Relaxed crystal structures

CoCd15Sn16As24P8 (P1), relaxed in r2SCAN+rVV10:
{"group": "P1", "cell": {"a": 13.309, "b": 13.466, "c": 12.094, "alpha": 63.35, "beta": 117.05, "gamma": 101.56}, "sites": [["Co", "1a", 0.6214, 0.6207, 0.2502], ["Cd", "1a", 0.8791, 0.1304, 0.8745], ["Cd", "1a", 0.1207, 0.8697, 0.1252], ["Cd", "1a", 0.3806, 0.3805, 0.7512], ["Cd", "1a", 0.6209, 0.1235, -0.001], ["Cd", "1a", 0.8754, 0.6284, 0.6187], ["Cd", "1a", 0.1214, 0.3696, 0.8771], ["Cd", "1a", 0.3802, 0.8806, 0.4996], ["Cd", "1a", 0.6189, 0.6198, 0.7501], ["Cd", "1a", 0.8792, 0.1303, 0.3747], ["Cd", "1a", 0.1195, 0.8701, 0.6252], ["Cd", "1a", 0.3839, 0.3844, 0.2492], ["Cd", "1a", 0.6211, 0.1161, 0.503], ["Cd", "1a", 0.8763, 0.6311, 0.1279], ["Cd", "1a", 0.1202, 0.3685, 0.3758], ["Cd", "1a", 0.3829, 0.8771, 0.0051], ["Sn", "1a", 0.6234, 0.3802, 0.6227], ["Sn", "1a", 0.8749, 0.3765, 0.5054], ["Sn", "1a", 0.128, 0.6263, 0.5071], ["Sn", "1a", 0.3772, 0.6233, 0.3779], ["Sn", "1a", 0.6249, 0.8729, 0.3767], ["Sn", "1a", 0.8744, 0.8704, 0.2572], ["Sn", "1a", 0.1245, 0.1263, 0.2546], ["Sn", "1a", 0.3769, 0.1241, 0.1324], ["Sn", "1a", 0.6255, 0.3807, 0.1344], ["Sn", "1a", 0.8744, 0.3744, 0.0054], ["Sn", "1a", 0.1213, 0.6265, 0.0032], ["Sn", "1a", 0.378, 0.6242, 0.8887], ["Sn", "1a", 0.6235, 0.8725, 0.8857], ["Sn", "1a", 0.8743, 0.8727, 0.7571], ["Sn", "1a", 0.1243, 0.1266, 0.7551], ["Sn", "1a", 0.3762, 0.1233, 0.6326], ["As", "1a", -0.0011, -0.0001, 0.6314], ["As", "1a", 0.7392, 0.5091, 0.4825], ["As", "1a", 0.7505, 0.2498, 0.3823], ["As", "1a", 0.5, 0.2489, 0.5049], ["As", "1a", 0.2529, 0.7495, 0.3794], ["As", "1a", 0.2478, 0.4993, 0.2527], ["As", "1a", 0.0022, 0.5003, 0.3822], ["As", "1a", 0.751, 0.9998, 0.2541], ["As", "1a", 0.7395, 0.7402, 0.1408], ["As", "1a", 0.5104, 0.7384, 0.2558], ["As", "1a", 0.2528, 0.2508, 0.1323], ["As", "1a", 0.2514, -0.0001, 0.0059], ["As", "1a", -0.001, -0.0011, 0.1303], ["As", "1a", 0.7501, 0.5006, 0.0059], ["As", "1a", 0.7485, 0.2538, 0.8741], ["As", "1a", 0.5019, 0.2539, 0.0088], ["As", "1a", 0.2486, 0.751, 0.8809], ["As", "1a", 0.2527, 0.5006, 0.7594], ["As", "1a", -0.0028, 0.5005, 0.8771], ["As", "1a", 0.7494, 0.9963, 0.7602], ["As", "1a", 0.7492, 0.7491, 0.629], ["As", "1a", 0.4985, 0.7499, 0.7568], ["As", "1a", 0.2509, 0.2498, 0.6312], ["As", "1a", 0.2496, 0, 0.505], ["P", "1a", -0.0006, 0.2513, 0.7479], ["P", "1a", 0.4988, 0.5002, 0.6208], ["P", "1a", 0.0011, 0.749, 0.4987], ["P", "1a", 0.5014, -0.0031, 0.3721], ["P", "1a", -0.001, 0.2498, 0.2467], ["P", "1a", 0.5119, 0.5127, 0.1352], ["P", "1a", -0.0028, 0.7493, 0.9992], ["P", "1a", 0.5003, 0.0005, 0.8749]]}

VCd16Sn15As24P8 (P1), relaxed in r2SCAN+rVV10:
{"group": "P1", "cell": {"a": 13.292, "b": 13.496, "c": 12.111, "alpha": 63.32, "beta": 117.09, "gamma": 101.56}, "sites": [["Cd", "1a", 0.6203, 0.6197, 0.2508], ["Cd", "1a", 0.8708, 0.1336, 0.8644], ["Cd", "1a", 0.1166, 0.8721, 0.1153], ["Cd", "1a", 0.3816, 0.383, 0.7394], ["Cd", "1a", 0.6207, 0.1224, -0.014], ["Cd", "1a", 0.8716, 0.6302, 0.6111], ["Cd", "1a", 0.1183, 0.3712, 0.8671], ["Cd", "1a", 0.3766, 0.8814, 0.491], ["Cd", "1a", 0.6165, 0.6159, 0.7411], ["Cd", "1a", 0.878, 0.132, 0.3657], ["Cd", "1a", 0.1172, 0.8702, 0.6167], ["Cd", "1a", 0.3827, 0.3787, 0.249], ["Cd", "1a", 0.6154, 0.1255, 0.4893], ["Cd", "1a", 0.878, 0.6314, 0.1174], ["Cd", "1a", 0.1181, 0.3709, 0.3666], ["Cd", "1a", 0.3759, 0.8823, -0.0103], ["V", "1a", 0.6183, 0.3794, 0.6197], ["Sn", "1a", 0.8715, 0.3756, 0.4993], ["Sn", "1a", 0.1221, 0.627, 0.4969], ["Sn", "1a", 0.373, 0.6251, 0.3729], ["Sn", "1a", 0.6209, 0.8807, 0.3689], ["Sn", "1a", 0.873, 0.8751, 0.2477], ["Sn", "1a", 0.1221, 0.1282, 0.2451], ["Sn", "1a", 0.3737, 0.127, 0.1213], ["Sn", "1a", 0.6229, 0.3778, 0.1214], ["Sn", "1a", 0.8718, 0.3747, -0.005], ["Sn", "1a", 0.1213, 0.6273, -0.0049], ["Sn", "1a", 0.3742, 0.6228, 0.8756], ["Sn", "1a", 0.621, 0.8744, 0.8718], ["Sn", "1a", 0.8715, 0.8751, 0.7467], ["Sn", "1a", 0.1209, 0.1285, 0.7456], ["Sn", "1a", 0.3743, 0.1256, 0.6222], ["As", "1a", -0.0028, 0.0012, 0.6221], ["As", "1a", 0.7398, 0.4877, 0.5097], ["As", "1a", 0.748, 0.2516, 0.3718], ["As", "1a", 0.5067, 0.2581, 0.511], ["As", "1a", 0.2466, 0.7513, 0.3707], ["As", "1a", 0.2476, 0.5012, 0.2456], ["As", "1a", -0.0027, 0.5003, 0.3737], ["As", "1a", 0.7477, 1.0031, 0.2438], ["As", "1a", 0.7469, 0.7495, 0.1238], ["As", "1a", 0.4967, 0.7533, 0.2462], ["As", "1a", 0.2499, 0.2528, 0.1231], ["As", "1a", 0.2469, 0.0027, -0.0042], ["As", "1a", -0.0044, 0.0031, 0.1193], ["As", "1a", 0.7487, 0.5013, -0.0033], ["As", "1a", 0.738, 0.2657, 0.8506], ["As", "1a", 0.5002, 0.2513, -0.0034], ["As", "1a", 0.248, 0.7502, 0.8715], ["As", "1a", 0.2493, 0.4999, 0.7467], ["As", "1a", -0.0038, 0.5025, 0.8688], ["As", "1a", 0.7451, 1.0007, 0.7457], ["As", "1a", 0.7447, 0.7522, 0.6187], ["As", "1a", 0.497, 0.7483, 0.7466], ["As", "1a", 0.2483, 0.2512, 0.6221], ["As", "1a", 0.2466, 0.0019, 0.4957], ["P", "1a", -0.0041, 0.2508, 0.7408], ["P", "1a", 0.5029, 0.4957, 0.6081], ["P", "1a", -0.0039, 0.7501, 0.4895], ["P", "1a", 0.4964, 0.0036, 0.3637], ["P", "1a", -0.0028, 0.2522, 0.237], ["P", "1a", 0.5003, 0.5012, 0.118], ["P", "1a", -0.003, 0.7516, 0.9883], ["P", "1a", 0.4974, -0.0001, 0.8636]]}

FeCd15Sn16As24P8 (P1), relaxed in r2SCAN+rVV10:
{"group": "P1", "cell": {"a": 13.302, "b": 13.489, "c": 12.122, "alpha": 63.32, "beta": 117.12, "gamma": 101.58}, "sites": [["Fe", "1a", 0.6206, 0.6201, 0.2499], ["Cd", "1a", 0.8794, 0.1304, 0.8748], ["Cd", "1a", 0.1207, 0.8695, 0.1255], ["Cd", "1a", 0.3804, 0.3803, 0.751], ["Cd", "1a", 0.6208, 0.122, -0.0002], ["Cd", "1a", 0.876, 0.6286, 0.6203], ["Cd", "1a", 0.1212, 0.3698, 0.8768], ["Cd", "1a", 0.3801, 0.8806, 0.4999], ["Cd", "1a", 0.6194, 0.6198, 0.7504], ["Cd", "1a", 0.8797, 0.1302, 0.3751], ["Cd", "1a", 0.1198, 0.8697, 0.6256], ["Cd", "1a", 0.3836, 0.3835, 0.2499], ["Cd", "1a", 0.6209, 0.1174, 0.5023], ["Cd", "1a", 0.8764, 0.6314, 0.1267], ["Cd", "1a", 0.1202, 0.3692, 0.3757], ["Cd", "1a", 0.3829, 0.8776, 0.0048], ["Sn", "1a", 0.6241, 0.3787, 0.6258], ["Sn", "1a", 0.8747, 0.3763, 0.5049], ["Sn", "1a", 0.1276, 0.6263, 0.5068], ["Sn", "1a", 0.3773, 0.623, 0.3794], ["Sn", "1a", 0.6247, 0.874, 0.3781], ["Sn", "1a", 0.8747, 0.871, 0.2578], ["Sn", "1a", 0.1245, 0.1263, 0.2548], ["Sn", "1a", 0.3765, 0.1239, 0.1324], ["Sn", "1a", 0.6251, 0.3791, 0.1326], ["Sn", "1a", 0.875, 0.3741, 0.0061], ["Sn", "1a", 0.122, 0.6265, 0.0037], ["Sn", "1a", 0.3776, 0.6245, 0.887], ["Sn", "1a", 0.624, 0.8741, 0.8839], ["Sn", "1a", 0.8748, 0.8731, 0.7572], ["Sn", "1a", 0.1242, 0.1267, 0.755], ["Sn", "1a", 0.3757, 0.1235, 0.6324], ["As", "1a", -0.0005, -0.0001, 0.6317], ["As", "1a", 0.7409, 0.5069, 0.4879], ["As", "1a", 0.7503, 0.25, 0.3814], ["As", "1a", 0.5, 0.2492, 0.5058], ["As", "1a", 0.2528, 0.7496, 0.3799], ["As", "1a", 0.2485, 0.4996, 0.2533], ["As", "1a", 0.0015, 0.5008, 0.3816], ["As", "1a", 0.7509, 0.9996, 0.255], ["As", "1a", 0.741, 0.743, 0.138], ["As", "1a", 0.5094, 0.7407, 0.2573], ["As", "1a", 0.2523, 0.2506, 0.132], ["As", "1a", 0.251, 0, 0.0058], ["As", "1a", -0.0009, -0.0012, 0.1308], ["As", "1a", 0.7503, 0.5002, 0.0059], ["As", "1a", 0.7491, 0.2524, 0.8767], ["As", "1a", 0.5013, 0.2522, 0.008], ["As", "1a", 0.2492, 0.7507, 0.8813], ["As", "1a", 0.2524, 0.5006, 0.7588], ["As", "1a", -0.0021, 0.5004, 0.8782], ["As", "1a", 0.7499, 0.9976, 0.7586], ["As", "1a", 0.7495, 0.7497, 0.6296], ["As", "1a", 0.4991, 0.7501, 0.7568], ["As", "1a", 0.2504, 0.25, 0.631], ["As", "1a", 0.2495, 0.0001, 0.5051], ["P", "1a", -0.0008, 0.2516, 0.7475], ["P", "1a", 0.4993, 0.5, 0.6218], ["P", "1a", 0.0009, 0.7488, 0.499], ["P", "1a", 0.501, -0.0019, 0.3725], ["P", "1a", -0.0005, 0.2499, 0.2472], ["P", "1a", 0.5101, 0.5097, 0.1322], ["P", "1a", -0.0022, 0.7494, 0.9991], ["P", "1a", 0.5, 0.0004, 0.8741]]}

MnCd15Sn16As24P8 (P1), relaxed in r2SCAN+rVV10:
{"group": "P1", "cell": {"a": 13.317, "b": 13.507, "c": 12.134, "alpha": 63.3, "beta": 117.1, "gamma": 101.59}, "sites": [["Mn", "1a", 0.6195, 0.6197, 0.2497], ["Cd", "1a", 0.8792, 0.1303, 0.8749], ["Cd", "1a", 0.1203, 0.8696, 0.1254], ["Cd", "1a", 0.38, 0.3803, 0.7506], ["Cd", "1a", 0.6205, 0.1209, -0.0001], ["Cd", "1a", 0.8771, 0.6288, 0.622], ["Cd", "1a", 0.1205, 0.3697, 0.8764], ["Cd", "1a", 0.3798, 0.8804, 0.5001], ["Cd", "1a", 0.62, 0.6197, 0.7507], ["Cd", "1a", 0.8796, 0.1303, 0.3752], ["Cd", "1a", 0.1201, 0.8696, 0.6258], ["Cd", "1a", 0.3816, 0.3822, 0.2494], ["Cd", "1a", 0.6204, 0.1184, 0.5019], ["Cd", "1a", 0.8773, 0.6313, 0.1263], ["Cd", "1a", 0.1204, 0.3694, 0.3758], ["Cd", "1a", 0.3816, 0.8782, 0.0039], ["Sn", "1a", 0.624, 0.3779, 0.6274], ["Sn", "1a", 0.8753, 0.3747, 0.5063], ["Sn", "1a", 0.1256, 0.6263, 0.5057], ["Sn", "1a", 0.3762, 0.6235, 0.3806], ["Sn", "1a", 0.6247, 0.8756, 0.3789], ["Sn", "1a", 0.8752, 0.8724, 0.2574], ["Sn", "1a", 0.1243, 0.1263, 0.2549], ["Sn", "1a", 0.3758, 0.1237, 0.1321], ["Sn", "1a", 0.6248, 0.3774, 0.1316], ["Sn", "1a", 0.8752, 0.374, 0.0066], ["Sn", "1a", 0.1228, 0.6264, 0.0043], ["Sn", "1a", 0.3761, 0.6239, 0.8841], ["Sn", "1a", 0.6239, 0.8748, 0.8822], ["Sn", "1a", 0.8751, 0.8731, 0.7572], ["Sn", "1a", 0.1243, 0.1264, 0.7551], ["Sn", "1a", 0.3758, 0.1234, 0.6324], ["As", "1a", -0.0004, -0.0001, 0.6315], ["As", "1a", 0.7448, 0.5032, 0.4951], ["As", "1a", 0.7499, 0.2499, 0.3811], ["As", "1a", 0.4998, 0.2498, 0.5058], ["As", "1a", 0.2513, 0.7497, 0.3802], ["As", "1a", 0.2491, 0.5, 0.2541], ["As", "1a", 0.0007, 0.5002, 0.3813], ["As", "1a", 0.7506, 0.9999, 0.2551], ["As", "1a", 0.7444, 0.7466, 0.1349], ["As", "1a", 0.5056, 0.7447, 0.258], ["As", "1a", 0.2513, 0.2501, 0.1314], ["As", "1a", 0.2503, 0, 0.0055], ["As", "1a", -0.0005, -0.0005, 0.1309], ["As", "1a", 0.7503, 0.5, 0.0061], ["As", "1a", 0.7492, 0.2518, 0.8779], ["As", "1a", 0.5006, 0.251, 0.0071], ["As", "1a", 0.2497, 0.7501, 0.8812], ["As", "1a", 0.2506, 0.5003, 0.7566], ["As", "1a", -0.0014, 0.5004, 0.8793], ["As", "1a", 0.75, 0.9982, 0.7576], ["As", "1a", 0.7496, 0.75, 0.6296], ["As", "1a", 0.4994, 0.7498, 0.7564], ["As", "1a", 0.2505, 0.2496, 0.631], ["As", "1a", 0.2495, 0.0002, 0.5051], ["P", "1a", -0.0003, 0.2505, 0.7481], ["P", "1a", 0.4995, 0.5001, 0.6224], ["P", "1a", 0.0003, 0.7494, 0.4986], ["P", "1a", 0.5003, -0.001, 0.3728], ["P", "1a", -0.0003, 0.25, 0.2477], ["P", "1a", 0.5051, 0.5052, 0.127], ["P", "1a", -0.0015, 0.7495, 0.9988], ["P", "1a", 0.4999, -0.0002, 0.8739]]}

CrCd16Sn15As24P8 (P1), relaxed in r2SCAN+rVV10:
{"group": "P1", "cell": {"a": 13.286, "b": 13.493, "c": 12.105, "alpha": 63.33, "beta": 117.09, "gamma": 101.55}, "sites": [["Cd", "1a", 0.6203, 0.6197, 0.2508], ["Cd", "1a", 0.8716, 0.1346, 0.8652], ["Cd", "1a", 0.1173, 0.8725, 0.1165], ["Cd", "1a", 0.3818, 0.3837, 0.7397], ["Cd", "1a", 0.6206, 0.124, -0.0133], ["Cd", "1a", 0.8717, 0.6299, 0.6123], ["Cd", "1a", 0.119, 0.372, 0.8681], ["Cd", "1a", 0.3766, 0.8821, 0.4917], ["Cd", "1a", 0.6169, 0.6177, 0.7411], ["Cd", "1a", 0.8777, 0.1326, 0.3664], ["Cd", "1a", 0.1177, 0.8712, 0.6173], ["Cd", "1a", 0.3826, 0.3799, 0.25], ["Cd", "1a", 0.6162, 0.1256, 0.4913], ["Cd", "1a", 0.8776, 0.632, 0.1176], ["Cd", "1a", 0.1165, 0.3718, 0.3664], ["Cd", "1a", 0.3763, 0.8829, -0.0093], ["Cr", "1a", 0.618, 0.3803, 0.6205], ["Sn", "1a", 0.8708, 0.3764, 0.5012], ["Sn", "1a", 0.1219, 0.6277, 0.4974], ["Sn", "1a", 0.3742, 0.6242, 0.3753], ["Sn", "1a", 0.621, 0.8809, 0.3698], ["Sn", "1a", 0.8728, 0.8757, 0.2484], ["Sn", "1a", 0.122, 0.129, 0.2458], ["Sn", "1a", 0.3739, 0.1273, 0.1226], ["Sn", "1a", 0.6229, 0.3786, 0.1221], ["Sn", "1a", 0.8709, 0.3751, -0.0064], ["Sn", "1a", 0.1216, 0.6279, -0.0038], ["Sn", "1a", 0.3743, 0.6239, 0.8758], ["Sn", "1a", 0.6211, 0.876, 0.8723], ["Sn", "1a", 0.8723, 0.8758, 0.7478], ["Sn", "1a", 0.1214, 0.1295, 0.7462], ["Sn", "1a", 0.3752, 0.128, 0.6222], ["As", "1a", -0.0024, 0.0022, 0.6227], ["As", "1a", 0.7379, 0.4897, 0.5089], ["As", "1a", 0.7481, 0.2526, 0.3728], ["As", "1a", 0.5083, 0.2594, 0.5106], ["As", "1a", 0.2475, 0.7513, 0.3721], ["As", "1a", 0.2473, 0.5017, 0.2468], ["As", "1a", -0.004, 0.5011, 0.3744], ["As", "1a", 0.7474, 1.0038, 0.2444], ["As", "1a", 0.7467, 0.7504, 0.124], ["As", "1a", 0.4967, 0.7532, 0.2472], ["As", "1a", 0.2503, 0.2534, 0.1244], ["As", "1a", 0.2471, 0.0034, -0.0035], ["As", "1a", -0.0041, 0.0035, 0.1204], ["As", "1a", 0.7487, 0.5017, -0.0032], ["As", "1a", 0.7367, 0.2649, 0.8504], ["As", "1a", 0.4997, 0.2522, -0.0027], ["As", "1a", 0.2482, 0.751, 0.8722], ["As", "1a", 0.2496, 0.5008, 0.7471], ["As", "1a", -0.0034, 0.5032, 0.8697], ["As", "1a", 0.7462, 1.0013, 0.7471], ["As", "1a", 0.7456, 0.753, 0.6196], ["As", "1a", 0.4974, 0.7496, 0.7473], ["As", "1a", 0.2481, 0.2525, 0.6219], ["As", "1a", 0.2473, 0.0034, 0.4965], ["P", "1a", -0.0034, 0.2515, 0.7419], ["P", "1a", 0.5047, 0.4959, 0.6114], ["P", "1a", -0.0039, 0.7508, 0.4904], ["P", "1a", 0.4969, 0.004, 0.3649], ["P", "1a", -0.004, 0.253, 0.2364], ["P", "1a", 0.4997, 0.5018, 0.118], ["P", "1a", -0.0027, 0.7521, 0.9894], ["P", "1a", 0.4972, 0.0015, 0.8639]]}

CuCd16Sn15As24P8 (P1), relaxed in r2SCAN+rVV10:
{"group": "P1", "cell": {"a": 13.296, "b": 13.493, "c": 12.081, "alpha": 63.12, "beta": 117.06, "gamma": 101.66}, "sites": [["Cd", "1a", 0.6203, 0.6197, 0.2508], ["Cd", "1a", 0.8701, 0.1397, 0.8589], ["Cd", "1a", 0.1148, 0.877, 0.1087], ["Cd", "1a", 0.379, 0.3918, 0.7302], ["Cd", "1a", 0.6201, 0.1338, -0.0254], ["Cd", "1a", 0.8693, 0.6333, 0.6043], ["Cd", "1a", 0.1154, 0.3765, 0.8609], ["Cd", "1a", 0.3742, 0.8865, 0.485], ["Cd", "1a", 0.6112, 0.6221, 0.7309], ["Cd", "1a", 0.8748, 0.1381, 0.3589], ["Cd", "1a", 0.1153, 0.8757, 0.6112], ["Cd", "1a", 0.3814, 0.3811, 0.2466], ["Cd", "1a", 0.6103, 0.1309, 0.4846], ["Cd", "1a", 0.8746, 0.6352, 0.1108], ["Cd", "1a", 0.115, 0.3763, 0.3597], ["Cd", "1a", 0.3766, 0.8872, -0.0145], ["Cu", "1a", 0.6108, 0.3871, 0.6117], ["Sn", "1a", 0.8677, 0.3821, 0.4958], ["Sn", "1a", 0.1194, 0.6328, 0.4902], ["Sn", "1a", 0.3732, 0.6271, 0.3741], ["Sn", "1a", 0.6189, 0.885, 0.362], ["Sn", "1a", 0.8701, 0.8803, 0.2413], ["Sn", "1a", 0.1197, 0.1332, 0.2393], ["Sn", "1a", 0.3725, 0.1315, 0.1157], ["Sn", "1a", 0.6216, 0.3831, 0.1158], ["Sn", "1a", 0.8669, 0.3776, -0.0159], ["Sn", "1a", 0.1204, 0.6318, -0.0087], ["Sn", "1a", 0.3727, 0.6289, 0.8701], ["Sn", "1a", 0.6191, 0.8814, 0.8664], ["Sn", "1a", 0.8697, 0.8798, 0.7409], ["Sn", "1a", 0.1206, 0.1339, 0.7389], ["Sn", "1a", 0.3746, 0.1343, 0.6118], ["As", "1a", -0.0046, 0.0067, 0.6155], ["As", "1a", 0.7368, 0.4903, 0.5112], ["As", "1a", 0.746, 0.2565, 0.3681], ["As", "1a", 0.5085, 0.2654, 0.5053], ["As", "1a", 0.2447, 0.757, 0.3643], ["As", "1a", 0.2474, 0.5058, 0.2422], ["As", "1a", -0.0056, 0.5051, 0.3681], ["As", "1a", 0.7448, 1.0102, 0.2349], ["As", "1a", 0.7444, 0.7532, 0.1191], ["As", "1a", 0.4955, 0.7551, 0.2426], ["As", "1a", 0.2481, 0.2575, 0.117], ["As", "1a", 0.2461, 0.007, -0.0099], ["As", "1a", -0.0058, 0.0075, 0.1137], ["As", "1a", 0.7463, 0.5062, -0.0122], ["As", "1a", 0.7354, 0.2721, 0.8343], ["As", "1a", 0.4976, 0.2582, -0.0115], ["As", "1a", 0.2468, 0.7563, 0.8665], ["As", "1a", 0.2468, 0.506, 0.7413], ["As", "1a", -0.0051, 0.5083, 0.8634], ["As", "1a", 0.7447, 1.0061, 0.7406], ["As", "1a", 0.7439, 0.7566, 0.6128], ["As", "1a", 0.4962, 0.755, 0.7415], ["As", "1a", 0.2478, 0.2572, 0.615], ["As", "1a", 0.2449, 0.0068, 0.4904], ["P", "1a", -0.004, 0.2549, 0.7356], ["P", "1a", 0.5035, 0.4994, 0.606], ["P", "1a", -0.0059, 0.7558, 0.4839], ["P", "1a", 0.4956, 0.0078, 0.3586], ["P", "1a", -0.0059, 0.2577, 0.2296], ["P", "1a", 0.498, 0.5052, 0.1134], ["P", "1a", -0.0049, 0.7559, 0.9833], ["P", "1a", 0.4958, 0.0082, 0.8566]]}

NiCd15Sn16As24P8 (P1), relaxed in r2SCAN+rVV10:
{"group": "P1", "cell": {"a": 13.279, "b": 13.501, "c": 12.109, "alpha": 63.1, "beta": 117.13, "gamma": 101.69}, "sites": [["Ni", "1a", 0.6102, 0.6203, 0.2444], ["Cd", "1a", 0.8787, 0.1304, 0.8744], ["Cd", "1a", 0.1191, 0.8697, 0.125], ["Cd", "1a", 0.3799, 0.3805, 0.7504], ["Cd", "1a", 0.6216, 0.1224, -0.0021], ["Cd", "1a", 0.874, 0.629, 0.617], ["Cd", "1a", 0.1198, 0.3694, 0.8757], ["Cd", "1a", 0.3795, 0.8805, 0.4999], ["Cd", "1a", 0.6194, 0.6198, 0.7501], ["Cd", "1a", 0.8808, 0.1303, 0.3757], ["Cd", "1a", 0.1201, 0.8692, 0.6267], ["Cd", "1a", 0.3844, 0.3847, 0.248], ["Cd", "1a", 0.6218, 0.117, 0.5051], ["Cd", "1a", 0.8744, 0.6304, 0.1286], ["Cd", "1a", 0.1208, 0.3694, 0.3748], ["Cd", "1a", 0.3833, 0.8765, 0.0068], ["Sn", "1a", 0.623, 0.3827, 0.6198], ["Sn", "1a", 0.8718, 0.3786, 0.5026], ["Sn", "1a", 0.1277, 0.6263, 0.5068], ["Sn", "1a", 0.3783, 0.6248, 0.3777], ["Sn", "1a", 0.625, 0.8767, 0.3779], ["Sn", "1a", 0.8716, 0.8687, 0.257], ["Sn", "1a", 0.1239, 0.1257, 0.2543], ["Sn", "1a", 0.3762, 0.124, 0.1321], ["Sn", "1a", 0.6252, 0.3767, 0.1329], ["Sn", "1a", 0.8745, 0.3745, 0.0046], ["Sn", "1a", 0.121, 0.6265, 0.0033], ["Sn", "1a", 0.3788, 0.6224, 0.8897], ["Sn", "1a", 0.623, 0.8699, 0.8882], ["Sn", "1a", 0.8744, 0.8726, 0.7582], ["Sn", "1a", 0.1237, 0.1271, 0.7548], ["Sn", "1a", 0.3761, 0.1233, 0.6326], ["As", "1a", -0.0001, -0.0007, 0.6328], ["As", "1a", 0.7359, 0.5148, 0.4753], ["As", "1a", 0.7512, 0.249, 0.3827], ["As", "1a", 0.5, 0.2499, 0.5048], ["As", "1a", 0.253, 0.75, 0.3792], ["As", "1a", 0.2498, 0.5002, 0.2529], ["As", "1a", 0.0025, 0.5001, 0.3824], ["As", "1a", 0.7518, 1.001, 0.2544], ["As", "1a", 0.7361, 0.7352, 0.145], ["As", "1a", 0.5152, 0.7411, 0.2599], ["As", "1a", 0.2521, 0.2511, 0.1312], ["As", "1a", 0.2509, -0.0005, 0.0064], ["As", "1a", -0.0026, -0.0018, 0.1306], ["As", "1a", 0.7504, 0.4997, 0.0062], ["As", "1a", 0.7483, 0.2553, 0.8717], ["As", "1a", 0.5014, 0.2512, 0.007], ["As", "1a", 0.2504, 0.7499, 0.8827], ["As", "1a", 0.2526, 0.5001, 0.7595], ["As", "1a", -0.0029, 0.5013, 0.876], ["As", "1a", 0.7494, 0.9948, 0.7628], ["As", "1a", 0.7497, 0.7503, 0.6291], ["As", "1a", 0.4986, 0.7491, 0.757], ["As", "1a", 0.2507, 0.2499, 0.6307], ["As", "1a", 0.2496, 0.0001, 0.5054], ["P", "1a", -0.0024, 0.2521, 0.7458], ["P", "1a", 0.4989, 0.5008, 0.6207], ["P", "1a", 0.0015, 0.7493, 0.4989], ["P", "1a", 0.501, -0.0007, 0.3734], ["P", "1a", -0.0001, 0.2504, 0.2463], ["P", "1a", 0.5157, 0.5095, 0.1351], ["P", "1a", -0.0034, 0.7483, 1.0004], ["P", "1a", 0.5003, -0.0005, 0.875]]}
